Relaxed structures from a DFT study of these cases:
- a 2-atom Ta cluster on Si(100)-(2×1), with one H on each dimer atom
- a single Ta adatom on Si(100)-(2×1), with one H on each dimer atom
- a 3-atom Ta cluster on Si(100)-(2×1), with one H on each dimer atom

They can include metastable forms and reference structures, such as a clean host or a free molecule. Learned potentials proposed many of the starting structures, and made any amorphous part.

A slab (H24Si56Ta, net moment 1 μB), relaxed in r2SCAN+rVV10 with the first 32 atoms held:
81
Lattice="10.8715 0 0 0 10.8715 0 0 0 28.8" pbc="T T F"
H 0.804 0.807 2.006
H 6.238 0.805 2
H 1.911 1.913 2.006
H 7.349 1.916 2
H 3.522 3.525 2.006
H 8.956 3.523 2
H 4.629 4.631 2.006
H 10.066 4.633 2
H 0.802 6.241 2
H 6.24 6.243 2.006
H 7.347 7.349 2.006
H 1.913 7.351 2
H 3.52 8.959 2
H 8.958 8.961 2.006
H 4.631 10.069 2
H 10.064 10.067 2.006
Si -0.001 0.001 2.928
Si 5.434 0.001 2.928
Si 2.716 2.719 2.928
Si 8.152 2.719 2.928
Si -0.001 5.437 2.928
Si 5.434 5.437 2.928
Si 2.716 8.155 2.928
Si 8.152 8.155 2.928
Si 4.076 1.36 4.287
Si 9.511 1.36 4.287
Si 1.358 4.078 4.287
Si 6.793 4.078 4.287
Si 4.076 6.796 4.287
Si 9.511 6.796 4.287
Si 1.358 9.514 4.287
Si 6.793 9.514 4.287
Si 2.715 5.439 5.629
Si 8.162 5.428 5.631
Si 0.005 8.149 5.638
Si 2.726 10.863 5.631
Si 8.134 0.019 5.668
Si 5.461 2.692 5.653
Si 10.846 2.735 5.656
Si 5.419 8.179 5.656
Si 1.347 1.337 6.93
Si 4.081 4.073 6.922
Si 6.817 6.807 6.93
Si 1.363 6.79 6.983
Si 9.517 9.508 6.954
Si 6.792 1.362 7.107
Si 9.45 4.058 7.064
Si 4.095 9.575 7.064
Si 2.702 2.716 8.218
Si 5.438 5.452 8.218
Si 8.186 8.133 8.286
Si 0.02 10.84 8.286
Si 10.849 5.406 8.389
Si 2.747 8.176 8.39
Si 5.43 0.027 8.535
Si 8.126 2.724 8.535
Si 9.593 1.284 9.744
Si 1.383 3.96 9.671
Si 4.194 6.771 9.671
Si 6.87 9.432 9.744
Si 3.966 1.478 9.757
Si 6.676 4.188 9.757
Si 9.437 6.838 9.825
Si 1.315 9.588 9.825
Ta 1.423 6.73 9.979
Si 8.683 10.342 10.924
Si 2.208 0.535 11.02
Si 0.493 2.228 10.988
Si 4.806 3.348 10.964
Si 3.074 5.08 10.957
Si 7.619 5.945 11.02
Si 5.926 7.66 10.988
Si 10.41 8.616 11.093
H 1.022 7.129 11.651
H 8.328 10.697 12.333
H 2.622 0.183 12.409
H 0.107 2.646 12.368
H 5.14 3.013 12.379
H 7.97 5.532 12.41
H 5.508 8.046 12.368
H 10.504 8.522 12.573

A slab (H24Si56Ta, net moment 1 μB), relaxed in r2SCAN+rVV10 with the first 32 atoms held:
81
Lattice="10.8715 0 0 0 10.8715 0 0 0 28.8" pbc="T T F"
H 0.804 0.807 2.006
H 6.238 0.805 2
H 1.911 1.913 2.006
H 7.349 1.916 2
H 3.522 3.525 2.006
H 8.956 3.523 2
H 4.629 4.631 2.006
H 10.066 4.633 2
H 0.802 6.241 2
H 6.24 6.243 2.006
H 7.347 7.349 2.006
H 1.913 7.351 2
H 3.52 8.959 2
H 8.958 8.961 2.006
H 4.631 10.069 2
H 10.064 10.067 2.006
Si -0.001 0.001 2.928
Si 5.434 0.001 2.928
Si 2.716 2.719 2.928
Si 8.152 2.719 2.928
Si -0.001 5.437 2.928
Si 5.434 5.437 2.928
Si 2.716 8.155 2.928
Si 8.152 8.155 2.928
Si 4.076 1.36 4.287
Si 9.511 1.36 4.287
Si 1.358 4.078 4.287
Si 6.793 4.078 4.287
Si 4.076 6.796 4.287
Si 9.511 6.796 4.287
Si 1.358 9.514 4.287
Si 6.793 9.514 4.287
Si 10.856 2.734 5.617
Si 8.167 5.422 5.617
Si 5.407 8.182 5.646
Si 2.744 10.845 5.646
Si 8.128 0.018 5.655
Si 5.451 2.694 5.655
Si 2.7 5.462 5.655
Si 0.023 8.138 5.655
Si 1.357 1.361 6.905
Si 4.076 4.078 6.944
Si 6.794 6.795 6.906
Si 9.511 9.514 6.944
Si 9.511 4.078 7.013
Si 6.771 1.337 7.1
Si 1.38 6.818 7.101
Si 4.075 9.514 7.1
Si 10.865 0.039 8.241
Si 2.679 2.725 8.241
Si 5.473 5.431 8.241
Si 8.158 8.117 8.241
Si 8.171 2.737 8.43
Si 10.852 5.418 8.431
Si 2.735 8.173 8.533
Si 5.416 10.855 8.532
Si 9.586 1.323 9.739
Si 1.395 4.003 9.739
Si 6.757 4.152 9.739
Si 9.437 6.833 9.739
Si 3.963 1.46 9.75
Si 4.189 6.697 9.75
Si 6.893 9.401 9.75
Si 1.258 9.627 9.75
Ta 9.512 4.079 10.719
Si 2.142 0.576 10.995
Si 4.941 3.236 10.955
Si 3.211 4.92 10.955
Si 6.01 7.58 10.995
Si 10.354 8.649 10.955
Si 8.669 10.38 10.955
Si 0.423 2.295 11.164
Si 7.729 5.861 11.164
H 8.451 3.017 11.657
H 10.573 5.139 11.658
H 5.311 2.851 12.348
H 2.841 5.305 12.348
H 10.739 8.28 12.348
H 8.284 10.749 12.348
H 2.538 0.18 12.378
H 5.613 7.976 12.378

A slab (H24Si56Ta, net moment 1 μB), relaxed in PBEsol with the first 32 atoms held:
81
Lattice="10.8715 0 0 0 10.8715 0 0 0 28.8" pbc="T T F"
H 0.804 0.807 2.006
H 6.238 0.805 2
H 1.911 1.913 2.006
H 7.349 1.916 2
H 3.522 3.525 2.006
H 8.956 3.523 2
H 4.629 4.631 2.006
H 10.066 4.633 2
H 0.802 6.241 2
H 6.24 6.243 2.006
H 7.347 7.349 2.006
H 1.913 7.351 2
H 3.52 8.959 2
H 8.958 8.961 2.006
H 4.631 10.069 2
H 10.064 10.067 2.006
Si -0.001 0.001 2.928
Si 5.434 0.001 2.928
Si 2.716 2.719 2.928
Si 8.152 2.719 2.928
Si -0.001 5.437 2.928
Si 5.434 5.437 2.928
Si 2.716 8.155 2.928
Si 8.152 8.155 2.928
Si 4.076 1.36 4.287
Si 9.511 1.36 4.287
Si 1.358 4.078 4.287
Si 6.793 4.078 4.287
Si 4.076 6.796 4.287
Si 9.511 6.796 4.287
Si 1.358 9.514 4.287
Si 6.793 9.514 4.287
Si 10.859 2.731 5.609
Si 8.164 5.426 5.609
Si 5.405 8.184 5.644
Si 2.746 10.844 5.644
Si 8.128 0.015 5.652
Si 5.448 2.695 5.652
Si 2.703 5.461 5.652
Si 0.023 8.141 5.652
Si 1.357 1.361 6.9
Si 4.075 4.078 6.945
Si 6.794 6.795 6.901
Si 9.511 9.514 6.945
Si 9.511 4.078 6.993
Si 6.76 1.327 7.089
Si 1.391 6.83 7.089
Si 4.075 9.514 7.097
Si 10.857 0.05 8.237
Si 2.668 2.733 8.237
Si 5.484 5.423 8.237
Si 8.166 8.106 8.238
Si 8.166 2.733 8.39
Si 10.856 5.423 8.39
Si 2.74 8.178 8.532
Si 5.412 10.85 8.532
Si 9.574 1.339 9.733
Si 3.954 1.464 9.737
Si 1.378 4.016 9.733
Si 6.773 4.14 9.733
Si 4.197 6.692 9.737
Si 9.449 6.817 9.734
Si 6.897 9.392 9.737
Si 1.254 9.635 9.737
Ta 9.511 4.078 10.55
Si 4.938 3.238 10.934
Si 3.213 4.918 10.934
Si 10.351 8.651 10.935
Si 8.671 10.377 10.934
Si 2.112 0.606 10.969
Si 6.039 7.55 10.969
Si 0.397 2.321 11.175
Si 7.754 5.835 11.175
H 8.432 2.999 11.475
H 10.59 5.157 11.476
H 5.299 2.853 12.343
H 2.852 5.303 12.343
H 10.736 8.29 12.343
H 8.286 10.738 12.343
H 2.498 0.22 12.372
H 5.653 7.936 12.372

A slab (H24Si56Ta, net moment 1 μB), relaxed in rev-vdW-DF2 with the first 32 atoms held:
81
Lattice="10.8715 0 0 0 10.8715 0 0 0 28.8" pbc="T T F"
H 0.804 0.807 2.006
H 6.238 0.805 2
H 1.911 1.913 2.006
H 7.349 1.916 2
H 3.522 3.525 2.006
H 8.956 3.523 2
H 4.629 4.631 2.006
H 10.066 4.633 2
H 0.802 6.241 2
H 6.24 6.243 2.006
H 7.347 7.349 2.006
H 1.913 7.351 2
H 3.52 8.959 2
H 8.958 8.961 2.006
H 4.631 10.069 2
H 10.064 10.067 2.006
Si -0.001 0.001 2.928
Si 5.434 0.001 2.928
Si 2.716 2.719 2.928
Si 8.152 2.719 2.928
Si -0.001 5.437 2.928
Si 5.434 5.437 2.928
Si 2.716 8.155 2.928
Si 8.152 8.155 2.928
Si 4.076 1.36 4.287
Si 9.511 1.36 4.287
Si 1.358 4.078 4.287
Si 6.793 4.078 4.287
Si 4.076 6.796 4.287
Si 9.511 6.796 4.287
Si 1.358 9.514 4.287
Si 6.793 9.514 4.287
Si 10.857 2.732 5.625
Si 8.165 5.424 5.625
Si 8.129 0.016 5.665
Si 5.449 2.696 5.666
Si 2.702 5.46 5.665
Si 0.022 8.14 5.665
Si 5.407 8.182 5.656
Si 2.744 10.846 5.656
Si 1.357 1.361 6.926
Si 6.794 6.795 6.926
Si 4.075 4.078 6.969
Si 9.511 4.078 7.027
Si 9.511 9.514 6.969
Si 6.771 1.338 7.115
Si 1.38 6.818 7.115
Si 4.075 9.514 7.118
Si 10.864 0.043 8.273
Si 2.674 2.726 8.273
Si 5.477 5.43 8.273
Si 8.159 8.112 8.273
Si 8.173 2.739 8.453
Si 10.85 5.417 8.452
Si 2.733 8.172 8.556
Si 5.418 10.856 8.556
Si 9.585 1.332 9.782
Si 3.966 1.46 9.784
Si 1.386 4.004 9.782
Si 6.765 4.152 9.782
Si 4.185 6.696 9.784
Si 9.437 6.824 9.782
Si 6.894 9.404 9.784
Si 1.257 9.623 9.784
Ta 9.511 4.078 10.723
Si 2.147 0.571 11.035
Si 4.945 3.234 11.002
Si 3.205 4.922 11.002
Si 6.004 7.585 11.035
Si 10.355 8.644 11.002
Si 8.668 10.384 11.002
Si 0.419 2.298 11.245
Si 7.731 5.858 11.246
H 8.438 3.005 11.662
H 10.584 5.151 11.663
H 2.548 0.17 12.427
H 5.318 2.838 12.402
H 2.833 5.317 12.402
H 5.603 7.986 12.427
H 10.751 8.271 12.402
H 8.272 10.757 12.402

A slab (H24Si56Ta2), relaxed in r2SCAN+rVV10 with the first 32 atoms held:
82
Lattice="10.8715 0 0 0 10.8715 0 0 0 28.8" pbc="T T F"
H 0.804 0.807 2.006
H 6.238 0.805 2
H 1.911 1.913 2.006
H 7.349 1.916 2
H 3.522 3.525 2.006
H 8.956 3.523 2
H 4.629 4.631 2.006
H 10.066 4.633 2
H 0.802 6.241 2
H 6.24 6.243 2.006
H 7.347 7.349 2.006
H 1.913 7.351 2
H 3.52 8.959 2
H 8.958 8.961 2.006
H 4.631 10.069 2
H 10.064 10.067 2.006
Si -0.001 0.001 2.928
Si 5.434 0.001 2.928
Si 2.716 2.719 2.928
Si 8.152 2.719 2.928
Si -0.001 5.437 2.928
Si 5.434 5.437 2.928
Si 2.716 8.155 2.928
Si 8.152 8.155 2.928
Si 4.076 1.36 4.287
Si 9.511 1.36 4.287
Si 1.358 4.078 4.287
Si 6.793 4.078 4.287
Si 4.076 6.796 4.287
Si 9.511 6.796 4.287
Si 1.358 9.514 4.287
Si 6.793 9.514 4.287
Si 10.845 2.745 5.649
Si 2.701 5.445 5.632
Si 0.002 8.142 5.633
Si 5.426 8.173 5.637
Si 2.736 10.863 5.635
Si 8.129 0.025 5.654
Si 5.462 2.693 5.655
Si 8.174 5.412 5.65
Si 1.355 1.362 6.927
Si 4.084 4.083 6.933
Si 6.81 6.806 6.935
Si 9.51 9.518 6.94
Si 1.33 6.771 7.024
Si 4.096 9.533 7.042
Si 6.792 1.353 7.11
Si 9.502 4.072 7.099
Si 2.727 2.71 8.242
Si 10.862 0.019 8.26
Si 5.465 5.431 8.256
Si 2.688 8.162 8.331
Si 8.165 8.154 8.271
Si 8.157 2.709 8.521
Si 10.855 5.451 8.486
Si 5.441 10.851 8.516
Si 4.109 6.792 9.628
Si 1.293 9.537 9.648
Si 3.978 1.409 9.747
Si 1.392 3.976 9.709
Si 9.585 1.259 9.779
Si 6.737 4.171 9.771
Si 9.463 6.896 9.772
Si 6.862 9.397 9.777
Si 3.237 4.927 10.784
Si 0.535 2.169 10.972
Si 4.93 3.216 10.953
Si 7.643 5.984 10.988
Si 8.697 10.3 10.988
Si 2.268 0.463 11.063
Si 5.897 7.688 11.109
Si 10.448 8.597 11.082
H 3.409 8.865 11.213
H 2.776 5.52 12.191
Ta 3.59 7.34 12.2
Ta 1.869 9.083 12.218
H 0.149 2.599 12.351
H 5.238 2.91 12.382
H 8.036 5.556 12.366
H 8.293 10.724 12.364
H 2.022 7.441 13.312
H 3.498 8.86 13.347

A slab (H24Si56Ta2), relaxed in PBEsol with the first 32 atoms held:
82
Lattice="10.8715 0 0 0 10.8715 0 0 0 28.8" pbc="T T F"
H 0.804 0.807 2.006
H 6.238 0.805 2
H 1.911 1.913 2.006
H 7.349 1.916 2
H 3.522 3.525 2.006
H 8.956 3.523 2
H 4.629 4.631 2.006
H 10.066 4.633 2
H 0.802 6.241 2
H 6.24 6.243 2.006
H 7.347 7.349 2.006
H 1.913 7.351 2
H 3.52 8.959 2
H 8.958 8.961 2.006
H 4.631 10.069 2
H 10.064 10.067 2.006
Si -0.001 0.001 2.928
Si 5.434 0.001 2.928
Si 2.716 2.719 2.928
Si 8.152 2.719 2.928
Si -0.001 5.437 2.928
Si 5.434 5.437 2.928
Si 2.716 8.155 2.928
Si 8.152 8.155 2.928
Si 4.076 1.36 4.287
Si 9.511 1.36 4.287
Si 1.358 4.078 4.287
Si 6.793 4.078 4.287
Si 4.076 6.796 4.287
Si 9.511 6.796 4.287
Si 1.358 9.514 4.287
Si 6.793 9.514 4.287
Si 10.844 2.745 5.648
Si 2.701 5.444 5.627
Si 8.175 5.41 5.648
Si 0 8.143 5.628
Si 5.428 8.172 5.632
Si 2.735 10.864 5.63
Si 8.129 0.026 5.652
Si 5.463 2.693 5.653
Si 1.355 1.361 6.923
Si 4.085 4.086 6.929
Si 6.811 6.807 6.93
Si 9.513 9.52 6.937
Si 1.323 6.764 7.01
Si 4.104 9.541 7.028
Si 6.796 1.358 7.105
Si 9.5 4.07 7.095
Si 2.728 2.712 8.233
Si 10.866 0.017 8.26
Si 5.464 5.434 8.253
Si 2.685 8.167 8.294
Si 8.166 8.154 8.263
Si 8.158 2.71 8.521
Si 10.85 5.447 8.478
Si 5.446 10.856 8.504
Si 4.094 6.807 9.603
Si 1.303 9.518 9.636
Si 3.984 1.413 9.73
Si 1.384 3.968 9.695
Si 9.585 1.254 9.776
Si 6.736 4.176 9.767
Si 9.462 6.897 9.76
Si 6.866 9.403 9.761
Si 3.229 4.936 10.751
Si 4.917 3.229 10.935
Si 2.283 0.444 11.039
Si 0.553 2.146 10.954
Si 7.625 6.005 10.97
Si 8.714 10.278 10.97
Si 5.879 7.702 11.079
Si 10.461 8.581 11.075
H 3.406 8.858 11.153
H 2.72 5.547 12.162
Ta 3.581 7.329 12.154
Ta 1.879 9.07 12.183
H 0.176 2.577 12.348
H 5.217 2.927 12.378
H 8.013 5.586 12.364
H 8.308 10.702 12.358
H 2.043 7.455 13.302
H 3.529 8.863 13.284

A slab (H24Si56Ta2), relaxed in rev-vdW-DF2 with the first 32 atoms held:
82
Lattice="10.8715 0 0 0 10.8715 0 0 0 28.8" pbc="T T F"
H 0.804 0.807 2.006
H 6.238 0.805 2
H 1.911 1.913 2.006
H 7.349 1.916 2
H 3.522 3.525 2.006
H 8.956 3.523 2
H 4.629 4.631 2.006
H 10.066 4.633 2
H 0.802 6.241 2
H 6.24 6.243 2.006
H 7.347 7.349 2.006
H 1.913 7.351 2
H 3.52 8.959 2
H 8.958 8.961 2.006
H 4.631 10.069 2
H 10.064 10.067 2.006
Si -0.001 0.001 2.928
Si 5.434 0.001 2.928
Si 2.716 2.719 2.928
Si 8.152 2.719 2.928
Si -0.001 5.437 2.928
Si 5.434 5.437 2.928
Si 2.716 8.155 2.928
Si 8.152 8.155 2.928
Si 4.076 1.36 4.287
Si 9.511 1.36 4.287
Si 1.358 4.078 4.287
Si 6.793 4.078 4.287
Si 4.076 6.796 4.287
Si 9.511 6.796 4.287
Si 1.358 9.514 4.287
Si 6.793 9.514 4.287
Si 2.702 5.445 5.641
Si 0.001 8.143 5.643
Si 5.427 8.172 5.647
Si 2.735 10.863 5.644
Si 8.131 0.024 5.665
Si 5.461 2.695 5.666
Si 10.846 2.743 5.66
Si 8.172 5.412 5.661
Si 1.355 1.359 6.949
Si 4.084 4.086 6.955
Si 1.331 6.772 7.038
Si 6.81 6.807 6.957
Si 9.512 9.518 6.963
Si 6.793 1.354 7.126
Si 9.503 4.073 7.115
Si 4.096 9.533 7.056
Si 10.864 0.017 8.296
Si 2.727 2.71 8.269
Si 5.463 5.434 8.289
Si 8.166 8.154 8.301
Si 2.687 8.165 8.356
Si 8.158 2.71 8.545
Si 10.855 5.453 8.509
Si 5.441 10.85 8.537
Si 1.386 3.975 9.74
Si 4.105 6.801 9.67
Si 1.297 9.528 9.695
Si 9.582 1.26 9.818
Si 3.98 1.406 9.777
Si 6.74 4.171 9.809
Si 9.468 6.896 9.806
Si 6.86 9.4 9.809
Si 3.233 4.925 10.822
Si 0.534 2.17 11.019
Si 4.934 3.209 10.996
Si 7.648 5.984 11.033
Si 8.694 10.3 11.033
Si 2.279 0.463 11.116
Si 10.447 8.585 11.147
Si 5.899 7.699 11.162
H 3.448 8.895 11.287
H 2.748 5.522 12.234
Ta 3.585 7.334 12.253
Ta 1.876 9.077 12.271
H 0.143 2.61 12.404
H 5.245 2.898 12.434
H 8.047 5.55 12.418
H 8.28 10.733 12.414
H 2.027 7.444 13.395
H 3.52 8.865 13.405

A slab (H24Si56Ta3, net moment 1 μB), relaxed in r2SCAN+rVV10 with the first 32 atoms held:
83
Lattice="10.8715 0 0 0 10.8715 0 0 0 28.8" pbc="T T F"
H 0.804 0.807 2.006
H 6.238 0.805 2
H 1.911 1.913 2.006
H 7.349 1.916 2
H 3.522 3.525 2.006
H 8.956 3.523 2
H 4.629 4.631 2.006
H 10.066 4.633 2
H 0.802 6.241 2
H 6.24 6.243 2.006
H 7.347 7.349 2.006
H 1.913 7.351 2
H 3.52 8.959 2
H 8.958 8.961 2.006
H 4.631 10.069 2
H 10.064 10.067 2.006
Si -0.001 0.001 2.928
Si 5.434 0.001 2.928
Si 2.716 2.719 2.928
Si 8.152 2.719 2.928
Si -0.001 5.437 2.928
Si 5.434 5.437 2.928
Si 2.716 8.155 2.928
Si 8.152 8.155 2.928
Si 4.076 1.36 4.287
Si 9.511 1.36 4.287
Si 1.358 4.078 4.287
Si 6.793 4.078 4.287
Si 4.076 6.796 4.287
Si 9.511 6.796 4.287
Si 1.358 9.514 4.287
Si 6.793 9.514 4.287
Si 0.001 2.727 5.636
Si 5.43 2.714 5.634
Si 8.159 5.444 5.639
Si 2.694 5.455 5.648
Si 0.018 8.13 5.648
Si 8.146 10.868 5.636
Si 5.409 8.186 5.652
Si 2.745 10.848 5.656
Si 1.368 1.357 6.941
Si 4.063 4.085 6.945
Si 6.797 6.825 6.939
Si 9.511 9.49 6.946
Si 6.744 1.314 7.008
Si 9.539 4.106 7.02
Si 1.373 6.808 7.086
Si 4.084 9.52 7.112
Si 5.43 5.466 8.234
Si 0.014 10.848 8.241
Si 2.709 2.72 8.273
Si 8.142 2.697 8.275
Si 8.153 8.151 8.296
Si 5.458 0.013 8.519
Si 0.005 5.441 8.487
Si 2.724 8.15 8.51
Si 9.503 1.264 9.627
Si 6.681 4.076 9.627
Si 1.258 9.559 9.743
Si 4.042 1.477 9.756
Si 1.393 3.973 9.781
Si 4.159 6.714 9.752
Si 9.388 6.798 9.796
Si 6.945 9.514 9.792
Ta 9.296 3.883 10.423
Si 2.254 0.485 10.916
Si 5.946 7.721 10.942
Si 0.476 2.091 10.975
Si 3.218 4.918 10.977
Si 7.5 5.897 11.034
Si 10.338 8.629 10.987
Si 4.919 3.202 11.114
Si 8.674 10.39 11.183
H 7.336 1.782 11.581
Ta 9.073 1.843 12.179
Ta 7.201 3.677 12.2
H 2.578 0.13 12.329
H 9.32 3.877 12.314
H 2.829 5.351 12.351
H 5.568 8.029 12.352
H 10.806 8.24 12.351
H 7.339 4.867 13.532
H 8.02 2.537 13.616

A slab (H24Si56Ta3, net moment 1 μB), relaxed in r2SCAN+rVV10 with the first 32 atoms held:
83
Lattice="10.8715 0 0 0 10.8715 0 0 0 28.8" pbc="T T F"
H 0.804 0.807 2.006
H 6.238 0.805 2
H 1.911 1.913 2.006
H 7.349 1.916 2
H 3.522 3.525 2.006
H 8.956 3.523 2
H 4.629 4.631 2.006
H 10.066 4.633 2
H 0.802 6.241 2
H 6.24 6.243 2.006
H 7.347 7.349 2.006
H 1.913 7.351 2
H 3.52 8.959 2
H 8.958 8.961 2.006
H 4.631 10.069 2
H 10.064 10.067 2.006
Si -0.001 0.001 2.928
Si 5.434 0.001 2.928
Si 2.716 2.719 2.928
Si 8.152 2.719 2.928
Si -0.001 5.437 2.928
Si 5.434 5.437 2.928
Si 2.716 8.155 2.928
Si 8.152 8.155 2.928
Si 4.076 1.36 4.287
Si 9.511 1.36 4.287
Si 1.358 4.078 4.287
Si 6.793 4.078 4.287
Si 4.076 6.796 4.287
Si 9.511 6.796 4.287
Si 1.358 9.514 4.287
Si 6.793 9.514 4.287
Si 0.014 2.721 5.628
Si 5.431 2.709 5.643
Si 2.684 5.463 5.65
Si 8.155 5.451 5.629
Si 0.024 8.122 5.649
Si 8.142 10.869 5.643
Si 5.418 8.173 5.652
Si 2.736 10.855 5.652
Si 4.041 4.072 6.933
Si 9.505 9.479 6.932
Si 1.358 1.342 6.957
Si 6.774 1.341 7.032
Si 9.607 4.172 6.972
Si 6.776 6.796 6.957
Si 1.361 6.799 7.109
Si 4.058 9.496 7.085
Si 8.226 2.794 8.189
Si 5.385 5.43 8.249
Si 10.863 10.824 8.248
Si 2.701 2.724 8.28
Si 8.157 8.139 8.28
Si 0.002 5.441 8.526
Si 2.712 8.151 8.528
Si 5.42 10.859 8.477
Si 9.664 1.438 9.578
Si 6.872 4.231 9.578
Si 4.021 1.44 9.762
Si 1.381 3.961 9.786
Si 4.155 6.714 9.767
Si 9.393 6.819 9.787
Si 6.872 9.459 9.762
Si 1.276 9.594 9.767
Ta 7.095 1.659 10.192
Si 2.193 0.532 10.981
Si 4.949 3.262 11.008
Si 3.186 4.913 10.954
Si 5.964 7.632 10.981
Si 10.346 8.624 10.954
Si 8.694 10.386 11.009
Si 0.467 2.224 11.095
Si 7.655 5.905 11.095
Ta 8.987 1.724 12.119
Ta 7.156 3.555 12.12
H 2.602 0.105 12.353
H 2.893 5.253 12.379
H 5.537 8.041 12.353
H 10.686 8.332 12.379
H 9.051 3.618 12.522
H 5.359 3.283 12.71
H 8.718 10.797 12.709
H 7.665 2.232 13.463

A slab (H24Si56Ta3, net moment 1 μB), relaxed in PBEsol with the first 32 atoms held:
83
Lattice="10.8715 0 0 0 10.8715 0 0 0 28.8" pbc="T T F"
H 0.804 0.807 2.006
H 6.238 0.805 2
H 1.911 1.913 2.006
H 7.349 1.916 2
H 3.522 3.525 2.006
H 8.956 3.523 2
H 4.629 4.631 2.006
H 10.066 4.633 2
H 0.802 6.241 2
H 6.24 6.243 2.006
H 7.347 7.349 2.006
H 1.913 7.351 2
H 3.52 8.959 2
H 8.958 8.961 2.006
H 4.631 10.069 2
H 10.064 10.067 2.006
Si -0.001 0.001 2.928
Si 5.434 0.001 2.928
Si 2.716 2.719 2.928
Si 8.152 2.719 2.928
Si -0.001 5.437 2.928
Si 5.434 5.437 2.928
Si 2.716 8.155 2.928
Si 8.152 8.155 2.928
Si 4.076 1.36 4.287
Si 9.511 1.36 4.287
Si 1.358 4.078 4.287
Si 6.793 4.078 4.287
Si 4.076 6.796 4.287
Si 9.511 6.796 4.287
Si 1.358 9.514 4.287
Si 6.793 9.514 4.287
Si 0.001 2.727 5.636
Si 5.426 2.717 5.626
Si 8.159 5.444 5.64
Si 2.692 5.457 5.642
Si 0.019 8.13 5.643
Si 5.406 8.189 5.648
Si 8.149 10.864 5.63
Si 2.746 10.846 5.652
Si 1.372 1.359 6.934
Si 4.066 4.091 6.935
Si 6.8 6.833 6.932
Si 9.516 9.491 6.94
Si 6.725 1.298 6.985
Si 9.543 4.11 7.024
Si 1.375 6.812 7.078
Si 4.08 9.515 7.107
Si 8.129 2.676 8.232
Si 5.435 5.472 8.22
Si 0.023 10.847 8.232
Si 2.714 2.726 8.257
Si 8.158 8.155 8.289
Si 5.452 0.006 8.509
Si 0.011 5.451 8.479
Si 2.724 8.147 8.508
Si 9.474 1.248 9.589
Si 6.674 4.059 9.592
Si 4.044 1.481 9.735
Si 4.165 6.71 9.742
Si 1.256 9.556 9.736
Si 1.397 3.981 9.755
Si 9.391 6.798 9.781
Si 6.953 9.522 9.778
Ta 9.28 3.877 10.302
Si 2.24 0.503 10.88
Si 0.465 2.106 10.911
Si 5.964 7.715 10.911
Si 3.232 4.902 10.953
Si 7.512 5.892 11.005
Si 10.321 8.64 10.967
Si 4.927 3.193 11.095
Si 8.667 10.402 11.174
H 7.353 1.791 11.5
Ta 9.085 1.865 12.122
Ta 7.219 3.679 12.13
H 9.291 3.888 12.222
H 2.547 0.175 12.317
H 2.846 5.332 12.343
H 5.599 8.006 12.342
H 10.786 8.254 12.347
H 7.452 4.963 13.376
H 7.997 2.55 13.546

A slab (H24Si56Ta3, net moment 1 μB), relaxed in rev-vdW-DF2 with the first 32 atoms held:
83
Lattice="10.8715 0 0 0 10.8715 0 0 0 28.8" pbc="T T F"
H 0.804 0.807 2.006
H 6.238 0.805 2
H 1.911 1.913 2.006
H 7.349 1.916 2
H 3.522 3.525 2.006
H 8.956 3.523 2
H 4.629 4.631 2.006
H 10.066 4.633 2
H 0.802 6.241 2
H 6.24 6.243 2.006
H 7.347 7.349 2.006
H 1.913 7.351 2
H 3.52 8.959 2
H 8.958 8.961 2.006
H 4.631 10.069 2
H 10.064 10.067 2.006
Si -0.001 0.001 2.928
Si 5.434 0.001 2.928
Si 2.716 2.719 2.928
Si 8.152 2.719 2.928
Si -0.001 5.437 2.928
Si 5.434 5.437 2.928
Si 2.716 8.155 2.928
Si 8.152 8.155 2.928
Si 4.076 1.36 4.287
Si 9.511 1.36 4.287
Si 1.358 4.078 4.287
Si 6.793 4.078 4.287
Si 4.076 6.796 4.287
Si 9.511 6.796 4.287
Si 1.358 9.514 4.287
Si 6.793 9.514 4.287
Si 0.001 2.726 5.645
Si 5.429 2.716 5.643
Si 8.158 5.444 5.648
Si 8.148 10.867 5.646
Si 2.694 5.454 5.659
Si 0.017 8.13 5.659
Si 5.409 8.186 5.662
Si 2.744 10.849 5.666
Si 6.742 1.313 7.021
Si 1.369 1.36 6.962
Si 4.066 4.087 6.967
Si 9.536 4.104 7.036
Si 6.8 6.827 6.96
Si 9.515 9.494 6.968
Si 1.37 6.805 7.105
Si 4.083 9.519 7.128
Si 2.71 2.723 8.302
Si 8.142 2.692 8.301
Si 5.437 5.467 8.267
Si 8.154 8.155 8.324
Si 0.018 10.853 8.275
Si 5.459 0.015 8.541
Si 10.867 5.434 8.512
Si 2.723 8.147 8.532
Si 9.487 1.254 9.669
Si 6.678 4.064 9.67
Si 4.048 1.479 9.79
Si 1.387 3.97 9.818
Si 4.156 6.714 9.788
Si 9.383 6.795 9.83
Si 6.946 9.523 9.826
Si 1.259 9.551 9.779
Ta 9.287 3.866 10.491
Si 2.27 0.47 10.957
Si 0.491 2.087 11.034
Si 3.209 4.92 11.021
Si 5.934 7.739 10.985
Si 10.338 8.621 11.031
Si 7.498 5.912 11.089
Si 4.912 3.196 11.176
Si 8.667 10.382 11.245
H 7.317 1.786 11.648
Ta 9.078 1.85 12.238
Ta 7.194 3.683 12.259
H 2.603 0.11 12.379
H 9.349 3.897 12.392
H 2.813 5.363 12.402
H 5.548 8.055 12.403
H 10.816 8.223 12.401
H 7.329 4.906 13.581
H 7.997 2.54 13.676
